Relaxed structures from a DFT study of an adlayer of Al(CH3) on Ir(211)

They can include metastable forms and reference structures, such as a clean host or a free molecule. Learned potentials proposed many of the starting structures, and made any amorphous part.

A slab (Al9C9H27Ir72), relaxed in rev-vdW-DF2 with the first 36 atoms held:
117
Lattice="10.5678 0 0 -2.1136 10.3543 0 0 0 27.5" pbc="T T F"
Ir 9.511 0.863 6
Ir 7.397 2.589 6
Ir 5.284 4.314 6
Ir 3.17 6.04 6
Ir 1.057 7.766 6
Ir -1.057 9.492 6
Ir 3.523 0 6.788
Ir 1.409 1.726 6.788
Ir -0.705 3.451 6.788
Ir 7.75 5.177 6.788
Ir 5.636 6.903 6.788
Ir 3.523 8.629 6.788
Ir 5.988 0.863 7.575
Ir 3.875 2.589 7.575
Ir 1.761 4.314 7.575
Ir -0.352 6.04 7.575
Ir 8.102 7.766 7.575
Ir 5.988 9.492 7.575
Ir 0 0 8.363
Ir 8.454 1.726 8.363
Ir 6.341 3.451 8.363
Ir 4.227 5.177 8.363
Ir 2.114 6.903 8.363
Ir 0 8.629 8.363
Ir 2.466 0.863 9.151
Ir 0.352 2.589 9.151
Ir 8.806 4.314 9.151
Ir 6.693 6.04 9.151
Ir 4.579 7.766 9.151
Ir 2.466 9.492 9.151
Ir 7.045 0 9.938
Ir 4.932 1.726 9.938
Ir 2.818 3.451 9.938
Ir 0.705 5.177 9.938
Ir -1.409 6.903 9.938
Ir 7.045 8.629 9.938
Ir 9.499 0.846 10.688
Ir 7.385 2.574 10.716
Ir 5.271 4.3 10.688
Ir 3.158 6.026 10.718
Ir 1.044 7.75 10.687
Ir -1.068 9.476 10.718
Ir 1.407 1.711 11.485
Ir 9.85 3.446 11.482
Ir 7.747 5.164 11.485
Ir 5.624 6.898 11.486
Ir 3.517 8.616 11.489
Ir 1.398 10.346 11.489
Ir 5.989 0.865 12.284
Ir 3.879 2.597 12.286
Ir 1.762 4.316 12.281
Ir -0.345 6.048 12.292
Ir 8.102 7.765 12.283
Ir 5.996 9.497 12.289
Ir -0.002 0.022 13.105
Ir 8.479 1.722 13.1
Ir 6.336 3.477 13.099
Ir 4.251 5.181 13.103
Ir 2.104 6.927 13.105
Ir 0.025 8.626 13.104
Ir 2.447 0.838 13.809
Ir 0.329 2.554 13.842
Ir 8.782 4.282 13.804
Ir 4.558 7.741 13.806
Ir 6.665 6.011 13.851
Ir 2.443 9.467 13.867
Ir 4.912 1.738 14.602
Ir 2.826 3.435 14.601
Ir 0.67 5.157 14.607
Ir 9.155 6.867 14.606
Ir 7.025 8.632 14.607
Ir 4.934 10.328 14.605
Al 7.297 2.45 15.315
Al 3.034 5.92 15.316
Al -1.154 9.337 15.32
Al 0.938 3.244 16.194
Al 7.246 6.746 16.201
Al 3.055 10.252 16.231
Al 4.171 2.969 16.551
Al -0.202 6.21 16.598
Al 6.203 9.752 16.585
C 7.897 2.996 17.123
C 3.383 6.675 17.117
H 4.266 7.329 17.137
C -0.486 9.801 17.126
H 1.938 0.495 17.228
H 8.228 4.043 17.154
H 0.403 9.179 17.318
H 8.759 2.378 17.411
H 2.514 7.294 17.393
H 7.121 2.855 17.892
H 3.5 5.908 17.898
H -1.218 9.578 17.918
C 0.653 2.722 18.081
C 6.939 6.436 18.129
H 0.146 1.75 18.163
C 2.848 10.086 18.191
H 5.889 6.592 18.416
H 3.986 0.106 18.535
C 4.456 3.396 18.45
H 7.235 5.43 18.456
C 6.386 9.959 18.534
H 1.615 2.629 18.609
H 0.045 3.464 18.618
H 5.23 4.171 18.554
C -0.032 6.352 18.554
H 2.968 9.059 18.563
H 5.744 0.348 18.661
H 7.548 7.16 18.695
H 8.179 0.601 18.873
H 3.537 3.78 18.917
H 0.949 5.992 18.897
H -0.159 7.39 18.896
H 7.419 9.796 18.874
H 4.785 2.513 19.019
H -0.808 5.743 19.045
H 5.75 9.212 19.036

A slab (Al9C9H27Ir72), relaxed in rev-vdW-DF2 with the first 36 atoms held:
117
Lattice="10.5678 0 0 -2.1136 10.3543 0 0 0 27.5" pbc="T T F"
Ir 9.511 0.863 6
Ir 7.397 2.589 6
Ir 5.284 4.314 6
Ir 3.17 6.04 6
Ir 1.057 7.766 6
Ir -1.057 9.492 6
Ir 3.523 0 6.788
Ir 1.409 1.726 6.788
Ir -0.705 3.451 6.788
Ir 7.75 5.177 6.788
Ir 5.636 6.903 6.788
Ir 3.523 8.629 6.788
Ir 5.988 0.863 7.575
Ir 3.875 2.589 7.575
Ir 1.761 4.314 7.575
Ir -0.352 6.04 7.575
Ir 8.102 7.766 7.575
Ir 5.988 9.492 7.575
Ir 0 0 8.363
Ir 8.454 1.726 8.363
Ir 6.341 3.451 8.363
Ir 4.227 5.177 8.363
Ir 2.114 6.903 8.363
Ir 0 8.629 8.363
Ir 2.466 0.863 9.151
Ir 0.352 2.589 9.151
Ir 8.806 4.314 9.151
Ir 6.693 6.04 9.151
Ir 4.579 7.766 9.151
Ir 2.466 9.492 9.151
Ir 7.045 0 9.938
Ir 4.932 1.726 9.938
Ir 2.818 3.451 9.938
Ir 0.705 5.177 9.938
Ir -1.409 6.903 9.938
Ir 7.045 8.629 9.938
Ir 9.503 0.843 10.683
Ir 7.388 2.572 10.708
Ir 5.276 4.307 10.694
Ir 3.156 6.029 10.707
Ir 1.04 7.753 10.682
Ir -1.065 9.48 10.719
Ir 1.402 1.709 11.492
Ir 9.848 3.446 11.486
Ir 7.735 5.169 11.501
Ir 5.631 6.887 11.503
Ir 3.519 8.614 11.492
Ir 1.396 10.341 11.496
Ir 3.878 2.596 12.226
Ir 5.994 0.861 12.276
Ir 1.758 4.319 12.273
Ir -0.352 6.051 12.285
Ir 8.101 7.764 12.284
Ir 6.001 9.491 12.285
Ir 0.002 0.017 13.106
Ir 8.488 1.71 13.077
Ir 6.358 3.455 13.114
Ir 4.223 5.198 13.119
Ir 2.093 6.935 13.078
Ir 0.019 8.63 13.103
Ir 2.471 0.867 13.831
Ir 8.796 4.277 13.809
Ir 4.548 7.752 13.814
Ir 0.33 2.551 13.859
Ir 2.44 9.47 13.878
Ir 6.646 5.985 13.955
Ir 4.903 1.756 14.554
Ir 2.844 3.427 14.554
Ir 0.666 5.144 14.606
Ir 9.152 6.861 14.607
Ir 7.02 8.626 14.611
Ir 4.917 10.317 14.609
Al 7.45 2.34 15.316
Al 2.896 6.055 15.323
Al -1.152 9.334 15.318
Al 5.17 4.19 15.431
Al 1.019 3.259 16.209
Al 3.041 10.35 16.246
Al 7.278 6.774 16.254
Al -0.206 6.206 16.601
Al 6.183 9.727 16.593
C 8.175 2.857 17.089
C 3.173 6.908 17.094
C -0.496 9.812 17.123
H 1.966 0.496 17.193
H 9.154 2.367 17.207
H 8.333 3.942 17.188
H 4.17 7.363 17.204
H 2.428 7.718 17.18
C 5.125 4.236 17.43
H 0.367 9.168 17.359
H 4.339 3.5 17.669
H 7.536 2.524 17.92
H 6.055 3.902 17.901
H 4.848 5.196 17.874
H 3.011 6.216 17.933
H -1.252 9.644 17.906
C 0.966 2.838 18.135
C 4.91 0.048 18.201
C 7.135 6.635 18.219
H 0.555 1.841 18.347
H 3.93 0.476 18.457
H 1.996 2.867 18.526
C 6.342 9.952 18.541
H 5.685 0.719 18.607
H 7.393 5.634 18.594
C -0.021 6.351 18.554
H 6.125 6.871 18.583
H 0.368 3.575 18.691
H 7.832 7.356 18.672
H 2.893 9.429 18.702
H 8.231 0.627 18.852
H 0.974 6.023 18.886
H -0.175 7.385 18.895
H 7.348 9.696 18.904
H 5.627 9.285 19.048
H -0.771 5.72 19.054

A slab (Al9C9H27Ir72), relaxed in rev-vdW-DF2 with the first 36 atoms held:
117
Lattice="10.5678 0 0 -2.1136 10.3543 0 0 0 27.5" pbc="T T F"
Ir 9.511 0.863 6
Ir 7.397 2.589 6
Ir 5.284 4.314 6
Ir 3.17 6.04 6
Ir 1.057 7.766 6
Ir -1.057 9.492 6
Ir 3.523 0 6.788
Ir 1.409 1.726 6.788
Ir -0.705 3.451 6.788
Ir 7.75 5.177 6.788
Ir 5.636 6.903 6.788
Ir 3.523 8.629 6.788
Ir 5.988 0.863 7.575
Ir 3.875 2.589 7.575
Ir 1.761 4.314 7.575
Ir -0.352 6.04 7.575
Ir 8.102 7.766 7.575
Ir 5.988 9.492 7.575
Ir 0 0 8.363
Ir 8.454 1.726 8.363
Ir 6.341 3.451 8.363
Ir 4.227 5.177 8.363
Ir 2.114 6.903 8.363
Ir 0 8.629 8.363
Ir 2.466 0.863 9.151
Ir 0.352 2.589 9.151
Ir 8.806 4.314 9.151
Ir 6.693 6.04 9.151
Ir 4.579 7.766 9.151
Ir 2.466 9.492 9.151
Ir 7.045 0 9.938
Ir 4.932 1.726 9.938
Ir 2.818 3.451 9.938
Ir 0.705 5.177 9.938
Ir -1.409 6.903 9.938
Ir 7.045 8.629 9.938
Ir 9.516 0.85 10.692
Ir 7.389 2.577 10.713
Ir 5.272 4.3 10.701
Ir 3.161 6.029 10.713
Ir 1.043 7.768 10.692
Ir -1.058 9.49 10.685
Ir 1.399 1.727 11.51
Ir 9.857 3.429 11.514
Ir 7.726 5.166 11.511
Ir 5.63 6.878 11.511
Ir 3.502 8.618 11.514
Ir 1.412 10.345 11.51
Ir -0.352 6.04 12.199
Ir 8.113 7.78 12.237
Ir 5.988 9.492 12.199
Ir 5.987 0.857 12.277
Ir 3.865 2.576 12.292
Ir 1.756 4.312 12.276
Ir 8.471 1.726 13.085
Ir 6.335 3.447 13.108
Ir 4.224 5.171 13.108
Ir 2.111 6.919 13.085
Ir -0.022 8.643 13.094
Ir -2.095 10.336 13.093
Ir 8.795 4.322 13.839
Ir 4.59 7.756 13.839
Ir 2.429 0.818 13.854
Ir 0.283 2.538 13.997
Ir 2.43 9.414 13.997
Ir 6.605 5.932 14.105
Ir 0.637 5.241 14.538
Ir 9.103 6.833 14.49
Ir 6.988 8.56 14.49
Ir 5.008 10.301 14.538
Ir 4.949 1.697 14.635
Ir 2.787 3.463 14.635
Al 7.374 2.382 15.326
Al 2.974 5.975 15.326
Al 9.666 0.519 15.417
Al 0.691 7.848 15.416
Al 5.166 4.169 15.503
Al 3.055 1.584 16.235
Al 0.881 3.595 16.303
Al 7.389 6.893 16.3
Al 3.346 10.21 16.302
H 9.108 2.923 17.149
C 8.018 3.015 17.091
C 3.467 6.731 17.091
H 3.154 7.778 17.154
H 7.772 4.069 17.27
H 4.55 6.705 17.266
C 9.961 0.36 17.373
C 0.481 8.087 17.375
C 5.155 4.154 17.512
H -1.905 9.996 17.541
H -0.407 8.71 17.552
H 5.486 3.154 17.828
H 4.109 4.271 17.829
H 0.274 7.084 17.784
H 6.923 10.278 17.786
H 10.183 1.272 17.938
H 7.594 2.411 17.909
H 2.967 6.189 17.909
H 1.32 8.512 17.937
C 2.76 1.22 18.149
H 5.757 4.895 18.05
C 0.638 3.918 18.234
C 3.706 10.039 18.235
H -0.06 4.763 18.348
C 7.403 6.909 18.264
H 3.038 0.2 18.438
H 4.661 9.503 18.354
H 1.721 1.381 18.459
H 5.944 0.701 18.645
H 8.064 7.73 18.584
H 3.398 1.922 18.709
H 1.613 4.22 18.653
H 7.795 5.973 18.688
H 6.405 7.093 18.689
H 0.259 3.082 18.834
H 2.949 9.523 18.838

A slab (Al10C10H30Ir72), relaxed in rev-vdW-DF2 with the first 36 atoms held:
122
Lattice="10.5678 0 0 -2.1136 10.3543 0 0 0 27.5" pbc="T T F"
Ir 9.511 0.863 6
Ir 7.397 2.589 6
Ir 5.284 4.314 6
Ir 3.17 6.04 6
Ir 1.057 7.766 6
Ir -1.057 9.492 6
Ir 3.523 0 6.788
Ir 1.409 1.726 6.788
Ir -0.705 3.451 6.788
Ir 7.75 5.177 6.788
Ir 5.636 6.903 6.788
Ir 3.523 8.629 6.788
Ir 5.988 0.863 7.575
Ir 3.875 2.589 7.575
Ir 1.761 4.314 7.575
Ir -0.352 6.04 7.575
Ir 8.102 7.766 7.575
Ir 5.988 9.492 7.575
Ir 0 0 8.363
Ir 8.454 1.726 8.363
Ir 6.341 3.451 8.363
Ir 4.227 5.177 8.363
Ir 2.114 6.903 8.363
Ir 0 8.629 8.363
Ir 2.466 0.863 9.151
Ir 0.352 2.589 9.151
Ir 8.806 4.314 9.151
Ir 6.693 6.04 9.151
Ir 4.579 7.766 9.151
Ir 2.466 9.492 9.151
Ir 7.045 0 9.938
Ir 4.932 1.726 9.938
Ir 2.818 3.451 9.938
Ir 0.705 5.177 9.938
Ir -1.409 6.903 9.938
Ir 7.045 8.629 9.938
Ir 9.505 0.846 10.677
Ir 7.388 2.573 10.701
Ir 5.272 4.299 10.698
Ir 3.157 6.026 10.702
Ir 1.041 7.756 10.678
Ir -1.062 9.485 10.713
Ir 3.513 0 11.495
Ir 1.411 1.717 11.495
Ir 9.85 3.445 11.489
Ir 7.732 5.166 11.507
Ir 5.629 6.885 11.505
Ir 3.52 8.614 11.487
Ir 5.988 0.863 12.285
Ir 3.877 2.592 12.302
Ir 1.763 4.313 12.288
Ir -0.354 6.051 12.27
Ir 8.106 7.772 12.273
Ir 5.999 9.493 12.27
Ir -0.001 0.028 13.096
Ir 8.487 1.718 13.062
Ir 6.354 3.447 13.116
Ir 4.224 5.187 13.107
Ir 2.099 6.933 13.062
Ir 0.023 8.634 13.096
Ir 2.447 0.843 13.828
Ir 8.798 4.286 13.815
Ir 4.55 7.747 13.815
Ir 0.319 2.562 13.865
Ir 2.441 9.448 13.86
Ir 6.664 6.009 13.962
Ir 0.663 5.192 14.582
Ir -1.401 6.888 14.595
Ir 7.025 8.635 14.594
Ir 4.943 10.306 14.581
Ir 4.916 1.709 14.659
Ir 2.818 3.443 14.671
Al 7.443 2.321 15.291
Al 5.271 4.286 15.324
Al 2.922 6.032 15.296
Al -1.166 9.371 15.305
Al 0.861 3.389 16.229
Al 3.119 10.135 16.217
Al 7.337 6.835 16.261
Al -0.079 6.398 16.558
Al 6.23 9.781 16.572
Al 3.734 2.414 16.704
C 8.135 2.767 17.082
C 3.273 6.696 17.121
C -0.719 9.98 17.135
H 9.065 2.199 17.231
H 8.385 3.832 17.188
H 1.008 0.642 17.305
C 5.466 4.278 17.343
H 4.299 7.062 17.275
H 2.591 7.535 17.314
H 0.368 10.006 17.297
H 6.476 4.645 17.543
H 7.449 2.489 17.895
H 5.475 3.304 17.857
H 4.774 4.931 17.884
H 3.055 5.924 17.875
H -1.154 9.325 17.906
C 0.517 3.335 18.182
C 7.265 6.762 18.241
C 3.091 9.815 18.174
H -0.408 3.872 18.431
C 0.211 6.767 18.471
H 3.698 8.946 18.455
C 6.456 10.069 18.508
H 0.435 2.326 18.612
H 6.238 6.822 18.632
H 7.829 7.622 18.634
H 0.467 7.826 18.627
H 2.089 9.679 18.608
H 5.654 0.342 18.654
C 3.466 2.193 18.652
H 1.345 3.846 18.693
H 7.72 5.851 18.661
H 7.515 10.22 18.766
H 8.007 0.59 18.854
H 2.654 1.504 18.916
H 1.029 6.159 18.878
H 4.385 1.837 19.136
H 3.238 3.178 19.085
H -0.694 6.555 19.057
H 6.098 9.194 19.07

A slab (Al10C10H30Ir72), relaxed in rev-vdW-DF2 with the first 36 atoms held:
122
Lattice="10.5678 0 0 -2.1136 10.3543 0 0 0 27.5" pbc="T T F"
Ir 9.511 0.863 6
Ir 7.397 2.589 6
Ir 5.284 4.314 6
Ir 3.17 6.04 6
Ir 1.057 7.766 6
Ir -1.057 9.492 6
Ir 3.523 0 6.788
Ir 1.409 1.726 6.788
Ir -0.705 3.451 6.788
Ir 7.75 5.177 6.788
Ir 5.636 6.903 6.788
Ir 3.523 8.629 6.788
Ir 5.988 0.863 7.575
Ir 3.875 2.589 7.575
Ir 1.761 4.314 7.575
Ir -0.352 6.04 7.575
Ir 8.102 7.766 7.575
Ir 5.988 9.492 7.575
Ir 0 0 8.363
Ir 8.454 1.726 8.363
Ir 6.341 3.451 8.363
Ir 4.227 5.177 8.363
Ir 2.114 6.903 8.363
Ir 0 8.629 8.363
Ir 2.466 0.863 9.151
Ir 0.352 2.589 9.151
Ir 8.806 4.314 9.151
Ir 6.693 6.04 9.151
Ir 4.579 7.766 9.151
Ir 2.466 9.492 9.151
Ir 7.045 0 9.938
Ir 4.932 1.726 9.938
Ir 2.818 3.451 9.938
Ir 0.705 5.177 9.938
Ir -1.409 6.903 9.938
Ir 7.045 8.629 9.938
Ir 9.505 0.846 10.677
Ir 7.388 2.573 10.701
Ir 5.272 4.299 10.698
Ir 3.157 6.026 10.702
Ir 1.041 7.756 10.678
Ir -1.062 9.485 10.712
Ir 3.513 0 11.495
Ir 1.411 1.717 11.495
Ir 9.85 3.445 11.488
Ir 7.732 5.166 11.507
Ir 5.629 6.885 11.505
Ir 3.519 8.614 11.487
Ir 5.988 0.863 12.285
Ir 3.877 2.592 12.302
Ir 1.763 4.313 12.288
Ir -0.354 6.051 12.27
Ir 8.106 7.772 12.273
Ir 5.999 9.493 12.269
Ir -0.001 0.028 13.096
Ir 8.488 1.718 13.062
Ir 6.354 3.447 13.116
Ir 4.224 5.187 13.108
Ir 2.099 6.933 13.062
Ir 0.024 8.634 13.095
Ir 2.447 0.843 13.828
Ir 8.798 4.287 13.814
Ir 4.55 7.747 13.815
Ir 0.319 2.562 13.864
Ir 2.441 9.448 13.861
Ir 6.664 6.009 13.961
Ir 0.662 5.192 14.582
Ir -1.401 6.888 14.596
Ir 7.026 8.636 14.594
Ir 4.944 10.307 14.581
Ir 4.917 1.709 14.659
Ir 2.817 3.444 14.671
Al 7.442 2.322 15.292
Al 5.271 4.287 15.325
Al 2.921 6.032 15.296
Al -1.165 9.37 15.304
Al 0.859 3.388 16.228
Al 3.122 10.135 16.218
Al 7.337 6.836 16.261
Al -0.081 6.395 16.559
Al 6.233 9.785 16.571
Al 3.726 2.405 16.701
C 8.132 2.772 17.082
C 3.27 6.702 17.12
C -0.713 9.975 17.135
H 9.062 2.204 17.234
H 8.383 3.837 17.185
H 1.028 0.643 17.304
C 5.466 4.287 17.342
H 4.294 7.07 17.273
H 2.586 7.539 17.311
H 0.375 9.986 17.298
H 6.476 4.651 17.55
H 7.445 2.497 17.894
H 5.469 3.311 17.854
H 4.772 4.94 17.879
H 3.054 5.931 17.875
H -1.157 9.327 17.906
C 0.517 3.33 18.182
C 7.266 6.769 18.242
C 3.097 9.815 18.175
H -0.409 3.864 18.432
C 0.206 6.756 18.474
H 3.709 8.948 18.454
C 6.463 10.079 18.506
H 0.438 2.32 18.61
H 6.239 6.836 18.632
H 7.834 7.628 18.631
H 0.439 7.819 18.638
H 2.097 9.673 18.61
H 5.657 0.344 18.655
C 3.468 2.19 18.651
H 1.344 3.842 18.693
H 7.717 5.857 18.664
H 7.521 10.242 18.76
H 8.006 0.596 18.851
H 2.66 1.498 18.92
H 1.038 6.162 18.874
H 4.39 1.838 19.132
H 3.238 3.175 19.083
H -0.693 6.519 19.06
H 6.115 9.203 19.072

A slab (Al10C10H30Ir72), relaxed in rev-vdW-DF2 with the first 36 atoms held:
122
Lattice="10.5678 0 0 -2.1136 10.3543 0 0 0 27.5" pbc="T T F"
Ir 9.511 0.863 6
Ir 7.397 2.589 6
Ir 5.284 4.314 6
Ir 3.17 6.04 6
Ir 1.057 7.766 6
Ir -1.057 9.492 6
Ir 3.523 0 6.788
Ir 1.409 1.726 6.788
Ir -0.705 3.451 6.788
Ir 7.75 5.177 6.788
Ir 5.636 6.903 6.788
Ir 3.523 8.629 6.788
Ir 5.988 0.863 7.575
Ir 3.875 2.589 7.575
Ir 1.761 4.314 7.575
Ir -0.352 6.04 7.575
Ir 8.102 7.766 7.575
Ir 5.988 9.492 7.575
Ir 0 0 8.363
Ir 8.454 1.726 8.363
Ir 6.341 3.451 8.363
Ir 4.227 5.177 8.363
Ir 2.114 6.903 8.363
Ir 0 8.629 8.363
Ir 2.466 0.863 9.151
Ir 0.352 2.589 9.151
Ir 8.806 4.314 9.151
Ir 6.693 6.04 9.151
Ir 4.579 7.766 9.151
Ir 2.466 9.492 9.151
Ir 7.045 0 9.938
Ir 4.932 1.726 9.938
Ir 2.818 3.451 9.938
Ir 0.705 5.177 9.938
Ir -1.409 6.903 9.938
Ir 7.045 8.629 9.938
Ir 9.51 0.861 10.695
Ir 7.397 2.588 10.665
Ir 5.283 4.313 10.695
Ir 3.172 6.022 10.7
Ir 1.041 7.746 10.708
Ir -1.075 9.489 10.7
Ir 1.405 1.716 11.529
Ir -0.704 3.447 11.501
Ir 7.745 5.177 11.501
Ir 5.628 6.897 11.529
Ir 3.514 8.601 11.506
Ir 1.383 10.34 11.506
Ir 6.001 0.877 12.174
Ir 3.867 2.591 12.242
Ir 5.993 9.484 12.242
Ir 1.761 4.305 12.295
Ir -0.355 6.035 12.309
Ir 8.093 7.763 12.296
Ir 10.553 0.006 13.108
Ir 8.438 1.749 13.059
Ir 6.366 3.441 13.059
Ir 4.237 5.165 13.107
Ir 2.127 6.887 13.075
Ir -0.018 8.638 13.076
Ir 8.794 4.298 13.813
Ir 2.459 9.483 13.821
Ir 0.296 2.541 13.935
Ir 6.658 5.975 13.937
Ir 2.445 0.774 14.016
Ir 4.498 7.729 14.008
Ir 6.973 0.014 14.465
Ir 4.96 1.657 14.464
Ir 2.869 3.4 14.617
Ir 6.986 8.665 14.617
Ir 0.722 5.189 14.682
Ir -1.399 6.92 14.681
Al 1.06 7.771 15.24
Al 9.152 1.042 15.373
Al 5.53 3.999 15.374
Al 3.187 5.843 15.423
Al -1.254 9.47 15.427
Al 3.355 1.56 16.293
Al 0.976 3.291 16.256
Al 7.265 6.792 16.261
Al 5.083 8.769 16.289
Al -0.46 5.901 16.701
C 1.557 8.415 17.06
C 8.812 1.615 17.243
C 6.157 3.78 17.245
H 2.647 8.397 17.16
H 1.244 9.459 17.165
H 8.804 2.713 17.298
H 7.227 4.019 17.312
C 3.466 5.813 17.407
C -1.356 9.699 17.416
H 7.798 1.278 17.499
H 6.056 2.712 17.488
H 3.478 4.755 17.704
H 8.153 9.625 17.697
H 1.156 0.27 17.844
H 4.385 6.272 17.783
H 2.62 6.294 17.915
H 1.143 7.869 17.92
H -0.828 8.861 17.889
H 9.507 1.236 18
H 5.623 4.362 18.004
C 3.742 1.355 18.218
C 0.928 3.045 18.221
C 7.064 6.696 18.23
C 4.801 9.082 18.218
H 4.741 0.906 18.318
H 4.166 9.972 18.335
H 1.145 2.021 18.544
H 6.025 6.72 18.576
H 3.777 2.356 18.676
H -0.041 3.318 18.652
H 1.696 3.7 18.658
H 7.522 5.795 18.654
C -0.387 5.958 18.67
H 7.573 7.575 18.653
H 5.775 9.302 18.682
H 3.037 0.737 18.789
H 4.332 8.257 18.769
H 0.646 5.802 19.011
H -0.735 6.935 19.038
H -1.012 5.187 19.142

A slab (Al10C10H30Ir72), relaxed in rev-vdW-DF2 with the first 36 atoms held:
122
Lattice="10.5678 0 0 -2.1136 10.3543 0 0 0 27.5" pbc="T T F"
Ir 9.511 0.863 6
Ir 7.397 2.589 6
Ir 5.284 4.314 6
Ir 3.17 6.04 6
Ir 1.057 7.766 6
Ir -1.057 9.492 6
Ir 3.523 0 6.788
Ir 1.409 1.726 6.788
Ir -0.705 3.451 6.788
Ir 7.75 5.177 6.788
Ir 5.636 6.903 6.788
Ir 3.523 8.629 6.788
Ir 5.988 0.863 7.575
Ir 3.875 2.589 7.575
Ir 1.761 4.314 7.575
Ir -0.352 6.04 7.575
Ir 8.102 7.766 7.575
Ir 5.988 9.492 7.575
Ir 0 0 8.363
Ir 8.454 1.726 8.363
Ir 6.341 3.451 8.363
Ir 4.227 5.177 8.363
Ir 2.114 6.903 8.363
Ir 0 8.629 8.363
Ir 2.466 0.863 9.151
Ir 0.352 2.589 9.151
Ir 8.806 4.314 9.151
Ir 6.693 6.04 9.151
Ir 4.579 7.766 9.151
Ir 2.466 9.492 9.151
Ir 7.045 0 9.938
Ir 4.932 1.726 9.938
Ir 2.818 3.451 9.938
Ir 0.705 5.177 9.938
Ir -1.409 6.903 9.938
Ir 7.045 8.629 9.938
Ir 9.506 0.857 10.712
Ir 7.392 2.572 10.677
Ir 5.274 4.298 10.701
Ir 3.158 6.025 10.698
Ir 1.043 7.752 10.701
Ir -1.072 9.482 10.678
Ir 1.399 1.725 11.495
Ir -0.703 3.442 11.495
Ir 7.737 5.171 11.488
Ir 5.619 6.892 11.507
Ir 3.515 8.611 11.505
Ir 1.406 10.34 11.487
Ir 5.999 0.864 12.269
Ir 3.874 2.589 12.285
Ir 1.764 4.318 12.302
Ir -0.351 6.039 12.288
Ir 8.101 7.777 12.27
Ir 5.993 9.498 12.273
Ir 0.023 0.006 13.096
Ir 8.454 1.753 13.096
Ir 6.374 3.443 13.062
Ir 4.241 5.173 13.116
Ir 2.11 6.913 13.107
Ir -0.014 8.659 13.062
Ir 0.333 2.569 13.828
Ir 6.684 6.012 13.814
Ir 2.436 9.473 13.815
Ir 2.441 0.82 13.86
Ir 8.774 4.288 13.864
Ir 4.551 7.735 13.96
Ir 7.026 0.007 14.594
Ir 4.943 1.677 14.58
Ir 9.117 6.917 14.582
Ir 7.053 8.614 14.596
Ir 2.803 3.434 14.659
Ir 0.705 5.169 14.672
Al 9.403 0.741 15.304
Al 5.328 4.047 15.291
Al 3.158 6.013 15.324
Al 0.807 7.759 15.296
Al 3.12 1.504 16.217
Al 9.316 5.113 16.229
Al 5.223 8.562 16.261
Al 6.232 1.156 16.571
Al 8.37 8.115 16.561
Al 1.618 4.134 16.703
C 9.856 1.346 17.135
C 6.023 4.495 17.08
C 1.153 8.421 17.123
H 6.952 3.924 17.229
H 6.277 5.559 17.183
H 0.375 1.344 17.302
H 9.496 2.373 17.299
C 3.358 6.012 17.34
H 2.176 8.794 17.278
H 0.465 9.254 17.322
H 4.372 6.369 17.54
H 9.401 0.705 17.906
H 5.337 4.221 17.894
H 3.357 5.039 17.857
H 2.673 6.673 17.88
H 0.943 7.644 17.873
C 3.092 1.18 18.174
C 8.975 5.053 18.182
C 5.151 8.494 18.242
H 8.046 5.582 18.434
H 3.708 0.316 18.452
C 6.46 1.451 18.506
C 8.649 8.467 18.479
H 2.092 1.033 18.607
H 8.902 4.042 18.609
H 4.125 8.566 18.631
H 5.725 9.348 18.633
H 3.533 2.064 18.657
C 1.359 3.918 18.652
H -0.769 5.569 18.693
H 5.596 7.579 18.663
H -1.729 9.536 18.655
H 7.516 1.627 18.76
H 5.879 2.316 18.852
H 0.554 3.223 18.921
H -1.062 7.902 18.869
H 6.123 0.571 19.072
H 2.283 3.57 19.134
H 1.125 4.902 19.084
H 7.762 8.186 19.064
